Relaxed crystal structures

Ti4BN2 (Cmcm), relaxed in r2SCAN+rVV10:
{"group": "Cmcm", "cell": {"a": 3.041, "b": 9.861, "c": 10.195}, "sites": [["Ti", "4a", 0, 0, 0], ["Ti", "4c", 0, 0.442, 0.25], ["Ti", "8f", 0, 0.2697, 0.6158], ["B", "4c", 0, 0.1065, 0.25], ["N", "8f", 0, 0.3642, 0.0632]]}

Ti3Cd2B4 (P-3m1), relaxed in r2SCAN+rVV10:
{"group": "P-3m1", "cell": {"a": 3.038, "c": 13.619}, "sites": [["Ti", "1a", 0, 0, 0], ["Ti", "2c", 0, 0, 0.2303], ["B", "2d", "1/3", "2/3", 0.1183], ["B", "2d", "1/3", "2/3", 0.8808], ["Cd", "2d", "1/3", "2/3", 0.4067]]}

Ti3B4Bi2 (Immm), relaxed in r2SCAN+rVV10:
{"group": "Immm", "cell": {"a": 3.244, "b": 3.073, "c": 25.884}, "sites": [["Ti", "2a", 0, 0, 0], ["Ti", "4j", 0.5, 0, 0.4014], ["B", "4i", 0, 0, 0.4649], ["B", "4j", 0.5, 0, 0.0666], ["Bi", "4j", 0.5, 0, 0.1823]]}

Ti5Sn2B8 (P-3m1), relaxed in r2SCAN+rVV10:
{"group": "P-3m1", "cell": {"a": 3.057, "c": 20.266}, "sites": [["Ti", "1a", 0, 0, 0], ["Ti", "2c", 0, 0, 0.1582], ["Ti", "2c", 0, 0, 0.3133], ["B", "2d", "1/3", "2/3", 0.079], ["B", "2d", "1/3", "2/3", 0.9209], ["B", "2d", "1/3", "2/3", 0.2376], ["B", "2d", "1/3", "2/3", 0.762], ["Sn", "2d", "1/3", "2/3", 0.4288]]}

CsTi12B6O6N6 (P-62m), relaxed in r2SCAN+rVV10:
{"group": "P-62m", "cell": {"a": 5.173, "c": 15.2}, "sites": [["Cs", "1b", 0, 0, 0.5], ["B", "1a", 0, 0, 0], ["B", "2c", "1/3", "2/3", 0], ["B", "3f", 0.6666, 0, 0], ["Ti", "6i", 0.3334, 0, 0.1075], ["N", "2e", 0, 0, 0.1906], ["N", "4h", "1/3", "2/3", 0.1905], ["Ti", "6i", 0.6651, 0, 0.2673], ["O", "6i", 0.3327, 0, 0.3335]]}

CsTi18B18O6N6 (P-62m), relaxed in r2SCAN+rVV10:
{"group": "P-62m", "cell": {"a": 5.198, "c": 21.61}, "sites": [["Cs", "1b", 0, 0, 0.5], ["B", "1a", 0, 0, 0], ["B", "2c", "1/3", "2/3", 0], ["B", "3f", 0.6667, 0, 0], ["Ti", "6i", 0.3333, 0, 0.0747], ["B", "2e", 0, 0, 0.148], ["B", "4h", "1/3", "2/3", 0.148], ["B", "6i", 0.6667, 0, 0.1492], ["Ti", "6i", 0.3333, 0, 0.2243], ["N", "2e", 0, 0, 0.2826], ["N", "4h", "1/3", "2/3", 0.2826], ["Ti", "6i", 0.6654, 0, 0.3366], ["O", "6i", 0.3326, 0, 0.3829]]}

CsTi24B24O8N8 (P-6m2), relaxed in r2SCAN+rVV10:
{"group": "P-6m2", "cell": {"a": 6, "c": 21.681}, "sites": [["Cs", "1b", 0, 0, 0.5], ["B", "1a", 0, 0, 0], ["B", "3j", 0.5, 0.5, 0], ["B", "1c", "1/3", "2/3", 0], ["B", "3j", 0.8333, 0.1667, 0], ["Ti", "2i", "2/3", "1/3", 0.0744], ["Ti", "6n", 0.1667, 0.8333, 0.0744], ["B", "2g", 0, 0, 0.1475], ["B", "6n", 0.5, 0.5, 0.1475], ["B", "2h", "1/3", "2/3", 0.1489], ["B", "6n", 0.8333, 0.1667, 0.1489], ["Ti", "2i", "2/3", "1/3", 0.2234], ["Ti", "6n", 0.1668, 0.8332, 0.2236], ["N", "2g", 0, 0, 0.2816], ["N", "6n", 0.4995, 0.5005, 0.2818], ["Ti", "2h", "1/3", "2/3", 0.3376], ["Ti", "6n", 0.8325, 0.1675, 0.3356], ["O", "2i", "2/3", "1/3", 0.3809], ["O", "6n", 0.1659, 0.8341, 0.3815]]}

Ti3B4F2 (P-3m1), relaxed in r2SCAN:
{"group": "P-3m1", "cell": {"a": 2.996, "c": 11.41}, "sites": [["Ti", "1a", 0, 0, 0], ["Ti", "2c", 0, 0, 0.2782], ["B", "2d", "1/3", "2/3", 0.1406], ["B", "2d", "1/3", "2/3", 0.8569], ["F", "2d", "1/3", "2/3", 0.3886]]}

CsTi28B32O8N8 (P-6m2), relaxed in r2SCAN+rVV10:
{"group": "P-6m2", "cell": {"a": 6.008, "c": 24.886}, "sites": [["Cs", "1b", 0, 0, 0.5], ["Ti", "1e", "2/3", "1/3", 0], ["Ti", "3j", 0.1667, 0.8333, 0], ["B", "2g", 0, 0, 0.0646], ["B", "6n", 0.5, 0.5, 0.0646], ["B", "2h", "1/3", "2/3", 0.0646], ["B", "6n", 0.8333, 0.1667, 0.0646], ["Ti", "2i", "2/3", "1/3", 0.1294], ["Ti", "6n", 0.1667, 0.8333, 0.1294], ["B", "2g", 0, 0, 0.193], ["B", "6n", 0.5, 0.5, 0.193], ["B", "2h", "1/3", "2/3", 0.1943], ["B", "6n", 0.8333, 0.1667, 0.1943], ["Ti", "2i", "2/3", "1/3", 0.2592], ["Ti", "6n", 0.1668, 0.8332, 0.2594], ["N", "2g", 0, 0, 0.3098], ["N", "6n", 0.4995, 0.5005, 0.31], ["Ti", "2h", "1/3", "2/3", 0.3587], ["Ti", "6n", 0.8325, 0.1675, 0.3569], ["O", "2i", "2/3", "1/3", 0.3963], ["O", "6n", 0.1659, 0.8341, 0.3968]]}

CsTi28B32O8N8 (R-3m), relaxed in r2SCAN+rVV10:
{"group": "R-3m", "cell": {"a": 6.007, "c": 74.707}, "sites": [["Cs", "3b", 0, 0, 0.5], ["Ti", "3a", 0, 0, 0], ["Ti", "9e", 0.5, 0, 0], ["B", "6c", 0, 0, 0.3549], ["B", "18h", 0.8333, 0.1667, 0.0216], ["B", "6c", 0, 0, 0.3118], ["B", "18h", 0.1667, 0.8333, 0.0215], ["Ti", "6c", 0, 0, 0.0431], ["Ti", "18h", 0.5, 0.5, 0.0431], ["B", "6c", 0, 0, 0.3977], ["B", "18h", 0.8334, 0.1666, 0.0644], ["B", "6c", 0, 0, 0.2686], ["B", "18h", 0.1667, 0.8333, 0.0647], ["Ti", "6c", 0, 0, 0.0864], ["Ti", "18h", 0.5001, 0.4999, 0.0864], ["N", "6c", 0, 0, 0.4366], ["N", "18h", 0.8329, 0.1671, 0.1033], ["Ti", "6c", 0, 0, 0.2138], ["Ti", "18h", 0.1658, 0.8342, 0.1189], ["O", "6c", 0, 0, 0.1321], ["O", "18h", 0.4993, 0.5007, 0.1322]]}

CsTi28B32O8N8 (P3m1), relaxed in r2SCAN+rVV10:
{"group": "P3m1", "cell": {"a": 5.992, "c": 25.088}, "sites": [["Cs", "1a", 0, 0, 0.0009], ["O", "1c", "2/3", "1/3", 0.1016], ["O", "3d", 0.1668, 0.8332, 0.1014], ["Ti", "1a", 0, 0, 0.1445], ["Ti", "3d", 0.5002, 0.4998, 0.141], ["B", "1b", "1/3", "2/3", 0.2074], ["B", "3d", 0.833, 0.167, 0.2074], ["B", "1c", "2/3", "1/3", 0.2109], ["B", "3d", 0.1667, 0.8333, 0.2107], ["Ti", "1a", 0, 0, 0.2741], ["Ti", "3d", 0.5, 0.5, 0.2744], ["B", "1b", "1/3", "2/3", 0.3382], ["B", "3d", 0.8333, 0.1667, 0.3382], ["B", "1c", "2/3", "1/3", 0.3388], ["B", "3d", 0.1667, 0.8333, 0.3388], ["Ti", "1a", 0, 0, 0.4026], ["Ti", "3d", 0.5, 0.5, 0.4026], ["B", "1b", "1/3", "2/3", 0.4669], ["B", "3d", 0.8333, 0.1667, 0.4669], ["B", "1c", "2/3", "1/3", 0.4673], ["B", "3d", 0.1667, 0.8333, 0.4673], ["Ti", "1a", 0, 0, 0.5317], ["Ti", "3d", 0.5, 0.5, 0.5317], ["B", "1b", "1/3", "2/3", 0.5949], ["B", "3d", 0.8333, 0.1667, 0.5949], ["B", "1c", "2/3", "1/3", 0.5968], ["B", "3d", 0.1667, 0.8333, 0.5967], ["Ti", "1a", 0, 0, 0.6605], ["Ti", "3d", 0.4999, 0.5001, 0.6605], ["N", "1b", "1/3", "2/3", 0.7113], ["N", "3d", 0.8333, 0.1667, 0.7114], ["Ti", "1c", "2/3", "1/3", 0.7595], ["Ti", "3d", 0.1669, 0.8331, 0.7596], ["N", "1a", 0, 0, 0.8079], ["N", "3d", 0.4995, 0.5005, 0.8081], ["Ti", "1b", "1/3", "2/3", 0.8581], ["Ti", "3d", 0.8325, 0.1675, 0.857], ["O", "1c", "2/3", "1/3", 0.8959], ["O", "3d", 0.1657, 0.8343, 0.8963]]}
